Relaxed structures from a DFT study of a free-standing (100) film of 6 cation layers cut from monoclinic (P21/c) HfO2; with 1 × (O replaced by 2 F) on each face per 27 Å² cell

They can include metastable forms, forms that only their symmetry keeps from distorting, and reference structures, such as a clean host or a free molecule. Many lattices were held, and may come from another functional. Learned potentials proposed many of the starting structures, and made any amorphous part.

A film (4 F, 12 Hf and 22 O atoms), relaxed in r2SCAN+rVV10:
38
Lattice="5.1829 0 0 0 5.2489 0 0 0 29.6" pbc="T T F"
F 4.324 3.284 7.024
O 1.142 1.285 7.64
F 1.781 3.92 7.599
Hf 0.238 2.817 8.502
Hf 2.336 0.283 8.777
O 3.904 1.53 9.416
O 3.921 4.16 9.543
O 1.239 4.218 9.99
O 1.389 1.566 10.162
Hf 4.964 0.274 10.898
Hf 2.828 2.931 10.902
O 4.358 2.056 11.898
O 3.389 4.709 11.929
O 0.787 0.208 12.678
O 1.765 2.863 12.662
Hf 0.21 2.011 13.674
Hf 2.36 4.637 13.691
O 3.828 0.689 14.53
O 3.921 3.304 14.528
O 1.33 0.796 15.071
O 1.237 3.411 15.07
Hf 2.801 2.089 15.926
Hf 4.952 4.712 15.909
O 4.357 1.237 16.937
O 3.379 3.891 16.923
O 1.767 2.043 17.701
O 0.796 4.639 17.672
Hf 0.236 1.168 18.698
Hf 2.373 3.825 18.702
O 3.98 2.534 19.437
O 3.831 5.13 19.61
O 1.33 5.188 20.057
O 1.313 2.569 20.184
Hf 4.928 3.817 20.822
Hf 2.83 1.282 21.098
F 4.372 0.178 22.002
O 3.736 2.812 21.959
F 1.732 0.818 22.576

A film (4 F, 12 Hf and 22 O atoms), relaxed in r2SCAN+rVV10:
38
Lattice="5.1829 0 0 0 5.2489 0 0 0 29.5" pbc="T T F"
F 4.326 3.283 7.003
O 1.143 1.285 7.62
F 1.784 3.92 7.579
Hf 0.24 2.818 8.481
Hf 2.337 0.284 8.758
O 3.905 1.531 9.395
O 3.922 4.16 9.523
O 1.24 4.219 9.97
O 1.39 1.568 10.141
Hf 4.966 0.275 10.877
Hf 2.829 2.933 10.881
O 4.358 2.055 11.88
O 3.39 4.71 11.908
O 1.767 2.864 12.645
O 0.791 0.209 12.653
Hf 0.212 2.012 13.654
Hf 2.363 4.637 13.671
O 3.836 0.682 14.523
O 3.928 3.307 14.502
O 1.331 0.794 15.042
O 1.242 3.417 15.058
Hf 2.806 2.083 15.893
Hf 4.959 4.714 15.908
O 4.352 1.244 16.934
O 3.418 3.844 16.919
O 1.744 2.031 17.636
O 0.826 4.68 17.675
Hf 0.208 1.192 18.699
Hf 2.347 3.777 18.672
O 3.85 5.078 19.442
O 3.847 2.464 19.614
O 1.229 2.575 20.035
O 1.29 5.169 20.152
Hf 4.888 3.887 20.809
Hf 2.802 1.154 21.101
O 3.869 5.048 21.991
F 4.148 2.451 22.076
F 1.563 1.545 22.497

A film (4 F, 12 Hf and 22 O atoms), relaxed in r2SCAN+rVV10:
38
Lattice="5.1829 0 0 0 5.2489 0 0 0 29.4" pbc="T T F"
F 4.161 2.525 6.983
F 1.567 1.648 7.41
O 1.267 4.299 7.492
Hf 0.208 2.935 8.381
Hf 2.294 0.204 8.674
O 3.878 4.169 9.327
O 3.818 1.516 9.45
O 1.253 1.627 9.868
O 1.257 4.261 10.042
Hf 4.937 0.313 10.81
Hf 2.797 2.898 10.783
O 4.331 2.057 11.849
O 3.417 4.658 11.807
O 1.758 2.849 12.55
O 0.828 0.249 12.558
Hf 0.214 2.009 13.589
Hf 2.367 4.626 13.573
O 3.838 0.668 14.436
O 3.926 3.301 14.432
O 1.335 0.782 14.969
O 1.247 3.415 14.965
Hf 2.806 2.073 15.813
Hf 4.958 4.705 15.828
O 3.42 3.833 16.844
O 4.35 1.234 16.851
O 1.739 2.026 17.552
O 0.825 4.673 17.595
Hf 0.207 1.184 18.618
Hf 2.346 3.768 18.591
O 3.848 5.071 19.361
O 3.846 2.456 19.532
O 1.228 2.565 19.954
O 1.288 5.161 20.071
Hf 4.886 3.878 20.726
Hf 2.801 1.145 21.02
O 3.865 5.035 21.911
F 4.152 2.438 21.991
F 1.565 1.537 22.417
